Relaxed structures: RbLiTe

In RbLiTe, one Rb atom in 16 was replaced by Cs or Ba. All runs used one cell of 48 atoms, in which the atoms and the lattice relaxed.

RbLiTe (P4/nmm), relaxed in HISS (our DFT code):
{"group": "P4/nmm", "origin": 2, "cell": {"a": 4.939, "c": 7.953}, "sites": [["Li", "2a", 0.25, 0.75, 0], ["Rb", "2c", 0.25, 0.25, 0.3357], ["Te", "2c", 0.25, 0.25, 0.8129]]}

Cs substituting for Rb in RbLiTe (P4/nmm), 1 in 16, relaxed in r2SCAN (our DFT code):
{"group": "I4mm", "cell": {"a": 14.047, "c": 15.962}, "sites": [["Cs", "2a", 0, 0, 0.9507], ["Li", "8c", 0.1253, 0.1253, 0.1258], ["Li", "8c", 0.1253, 0.1253, 0.6236], ["Li", "16e", 0.1242, 0.3752, 0.6256], ["Rb", "2a", 0, 0, 0.4578], ["Rb", "4b", 0, 0.5, 0.4572], ["Rb", "8c", 0.25, 0.25, 0.4578], ["Rb", "8d", 0, 0.2498, 0.7923], ["Rb", "8d", 0, 0.2501, 0.2928], ["Te", "2a", 0, 0, 0.219], ["Te", "2a", 0, 0, 0.7125], ["Te", "4b", 0, 0.5, 0.2199], ["Te", "8c", 0.2496, 0.2496, 0.7191], ["Te", "8d", 0, 0.2507, 0.5309], ["Te", "8d", 0, 0.252, 0.033]]}

Cs substituting for Rb in RbLiTe (P4/nmm), 1 in 16, relaxed in PBEsol (our DFT code):
{"group": "I4mm", "cell": {"a": 13.845, "c": 15.764}, "sites": [["Cs", "2a", 0, 0, 0.9517], ["Li", "8c", 0.1252, 0.1252, 0.1256], ["Li", "8c", 0.1254, 0.1254, 0.6237], ["Li", "16e", 0.1243, 0.3751, 0.6256], ["Rb", "2a", 0, 0, 0.4579], ["Rb", "4b", 0, 0.5, 0.4574], ["Rb", "8c", 0.25, 0.25, 0.4579], ["Rb", "8d", 0, 0.2498, 0.7921], ["Rb", "8d", 0, 0.25, 0.2926], ["Te", "2a", 0, 0, 0.2192], ["Te", "2a", 0, 0, 0.7135], ["Te", "4b", 0, 0.5, 0.2201], ["Te", "8c", 0.2497, 0.2497, 0.7193], ["Te", "8d", 0, 0.2506, 0.5307], ["Te", "8d", 0, 0.2518, 0.0325]]}

Cs substituting for Rb in RbLiTe (P4/nmm), 1 in 16, relaxed in r2SCAN+D3(BJ) (our DFT code):
{"group": "I4mm", "cell": {"a": 13.898, "c": 15.801}, "sites": [["Cs", "2a", 0, 0, 0.9498], ["Li", "8c", 0.1253, 0.1253, 0.1258], ["Li", "8c", 0.1255, 0.1255, 0.6234], ["Li", "16e", 0.1241, 0.3751, 0.6257], ["Rb", "2a", 0, 0, 0.4568], ["Rb", "4b", 0, 0.5, 0.4563], ["Rb", "8c", 0.25, 0.25, 0.9569], ["Rb", "8d", 0, 0.2495, 0.7934], ["Rb", "8d", 0, 0.2501, 0.2937], ["Te", "2a", 0, 0, 0.2194], ["Te", "2a", 0, 0, 0.7124], ["Te", "4b", 0, 0.5, 0.2204], ["Te", "8c", 0.2496, 0.2496, 0.7195], ["Te", "8d", 0, 0.2507, 0.5304], ["Te", "8d", 0, 0.252, 0.0326]]}

Cs substituting for Rb in RbLiTe (P4/nmm), 1 in 16, relaxed in HISS (our DFT code):
{"group": "I4mm", "cell": {"a": 13.99, "c": 15.958}, "sites": [["Cs", "2a", 0, 0, 0.9514], ["Li", "8c", 0.1253, 0.1253, 0.1258], ["Li", "8c", 0.1253, 0.1253, 0.6237], ["Li", "16e", 0.1243, 0.3752, 0.6255], ["Rb", "2a", 0, 0, 0.4578], ["Rb", "4b", 0, 0.5, 0.4572], ["Rb", "8c", 0.25, 0.25, 0.4578], ["Rb", "8d", 0, 0.25, 0.7922], ["Rb", "8d", 0, 0.2501, 0.2929], ["Te", "2a", 0, 0, 0.2187], ["Te", "2a", 0, 0, 0.7131], ["Te", "4b", 0, 0.5, 0.2196], ["Te", "8c", 0.2496, 0.2496, 0.7188], ["Te", "8d", 0, 0.2506, 0.5312], ["Te", "8d", 0, 0.2519, 0.033]]}

Cs substituting for Rb in RbLiTe (P4/nmm), 1 in 16, relaxed in HSE06 (VASP):
{"group": "I4mm", "cell": {"a": 14.007, "c": 15.976}, "sites": [["Cs", "2a", 0, 0, 0.9518], ["Li", "8c", 0.1252, 0.1252, 0.1258], ["Li", "8c", 0.1253, 0.1253, 0.6238], ["Li", "16e", 0.1243, 0.3752, 0.6255], ["Rb", "2a", 0, 0, 0.4585], ["Rb", "4b", 0, 0.5, 0.4579], ["Rb", "8c", 0.25, 0.25, 0.4585], ["Rb", "8d", 0, 0.25, 0.7914], ["Rb", "8d", 0, 0.2501, 0.2922], ["Te", "2a", 0, 0, 0.2183], ["Te", "2a", 0, 0, 0.7127], ["Te", "4b", 0, 0.5, 0.2191], ["Te", "8c", 0.2497, 0.2497, 0.7184], ["Te", "8d", 0, 0.2506, 0.5317], ["Te", "8d", 0, 0.2519, 0.0335]]}

Ba substituting for Rb in RbLiTe (P4/nmm), 1 in 16, spin-polarized, relaxed in r2SCAN (our DFT code):
{"group": "I4mm", "cell": {"a": 14.035, "c": 15.855}, "sites": [["Ba", "2a", 0, 0, 0.9626], ["Li", "8c", 0.125, 0.125, 0.6269], ["Li", "8c", 0.1279, 0.1279, 0.1251], ["Li", "16e", 0.1254, 0.3736, 0.6243], ["Rb", "2a", 0, 0, 0.4545], ["Rb", "4b", 0, 0.5, 0.4579], ["Rb", "8c", 0.2497, 0.2497, 0.9563], ["Rb", "8d", 0, 0.2501, 0.2927], ["Rb", "8d", 0, 0.2522, 0.7934], ["Te", "2a", 0, 0, 0.2124], ["Te", "2a", 0, 0, 0.7293], ["Te", "4b", 0, 0.5, 0.2162], ["Te", "8c", 0.2498, 0.2498, 0.2187], ["Te", "8d", 0, 0.247, 0.0295], ["Te", "8d", 0, 0.2483, 0.532]]}

Ba substituting for Rb in RbLiTe (P4/nmm), 1 in 16, spin-polarized, relaxed in PBEsol (our DFT code):
{"group": "I4mm", "cell": {"a": 13.834, "c": 15.657}, "sites": [["Ba", "2a", 0, 0, 0.9674], ["Li", "8c", 0.1242, 0.1242, 0.6273], ["Li", "8c", 0.128, 0.128, 0.1264], ["Li", "16e", 0.1256, 0.3738, 0.6239], ["Rb", "2a", 0, 0, 0.4546], ["Rb", "4b", 0, 0.5, 0.4575], ["Rb", "8c", 0.2496, 0.2496, 0.4562], ["Rb", "8d", 0, 0.2505, 0.293], ["Rb", "8d", 0, 0.2526, 0.7924], ["Te", "2a", 0, 0, 0.2129], ["Te", "2a", 0, 0, 0.731], ["Te", "4b", 0, 0.5, 0.2155], ["Te", "8c", 0.2498, 0.2498, 0.2189], ["Te", "8d", 0, 0.2453, 0.0285], ["Te", "8d", 0, 0.2484, 0.5316]]}

Ba substituting for Rb in RbLiTe (P4/nmm), 1 in 16, spin-polarized, relaxed in r2SCAN+D3(BJ) (our DFT code):
{"group": "I4mm", "cell": {"a": 13.89, "c": 15.697}, "sites": [["Ba", "2a", 0, 0, 0.961], ["Li", "8c", 0.1249, 0.1249, 0.6268], ["Li", "8c", 0.1278, 0.1278, 0.1253], ["Li", "16e", 0.1254, 0.3737, 0.6243], ["Rb", "2a", 0, 0, 0.4533], ["Rb", "4b", 0, 0.5, 0.4567], ["Rb", "8c", 0.2497, 0.2497, 0.9555], ["Rb", "8d", 0, 0.2502, 0.2938], ["Rb", "8d", 0, 0.2524, 0.7942], ["Te", "2a", 0, 0, 0.2133], ["Te", "2a", 0, 0, 0.7289], ["Te", "4b", 0, 0.5, 0.2167], ["Te", "8c", 0.2498, 0.2498, 0.2192], ["Te", "8d", 0, 0.2472, 0.0292], ["Te", "8d", 0, 0.2484, 0.5316]]}

Ba substituting for Rb in RbLiTe (P4/nmm), 1 in 16, spin-polarized, relaxed in HISS (our DFT code):
{"group": "I4mm", "cell": {"a": 13.989, "c": 15.848}, "sites": [["Ba", "2a", 0, 0, 0.963], ["Li", "8c", 0.125, 0.125, 0.6271], ["Li", "8c", 0.1281, 0.1281, 0.1251], ["Li", "16e", 0.1254, 0.3735, 0.6243], ["Rb", "2a", 0, 0, 0.4546], ["Rb", "4b", 0, 0.5, 0.458], ["Rb", "8c", 0.2497, 0.2497, 0.9563], ["Rb", "8d", 0, 0.2502, 0.2926], ["Rb", "8d", 0, 0.2523, 0.7934], ["Te", "2a", 0, 0, 0.2118], ["Te", "2a", 0, 0, 0.7296], ["Te", "4b", 0, 0.5, 0.2158], ["Te", "8c", 0.2497, 0.2497, 0.2185], ["Te", "8d", 0, 0.2467, 0.0295], ["Te", "8d", 0, 0.2482, 0.5323]]}

Ba substituting for Rb in RbLiTe (P4/nmm), 1 in 16, spin-polarized, relaxed in HSE06 (VASP):
{"group": "I4mm", "cell": {"a": 14.0, "c": 15.85}, "sites": [["Ba", "2a", 0, 0, 0.9639], ["Li", "8c", 0.125, 0.125, 0.627], ["Li", "8c", 0.128, 0.128, 0.1249], ["Li", "16e", 0.1254, 0.3735, 0.6243], ["Rb", "2a", 0, 0, 0.4553], ["Rb", "4b", 0, 0.5, 0.4586], ["Rb", "8c", 0.2496, 0.2496, 0.9568], ["Rb", "8d", 0, 0.2501, 0.292], ["Rb", "8d", 0, 0.252, 0.7931], ["Te", "2a", 0, 0, 0.2114], ["Te", "2a", 0, 0, 0.7289], ["Te", "4b", 0, 0.5, 0.2156], ["Te", "8c", 0.2497, 0.2497, 0.2181], ["Te", "8d", 0, 0.2469, 0.0299], ["Te", "8d", 0, 0.2483, 0.5326]]}
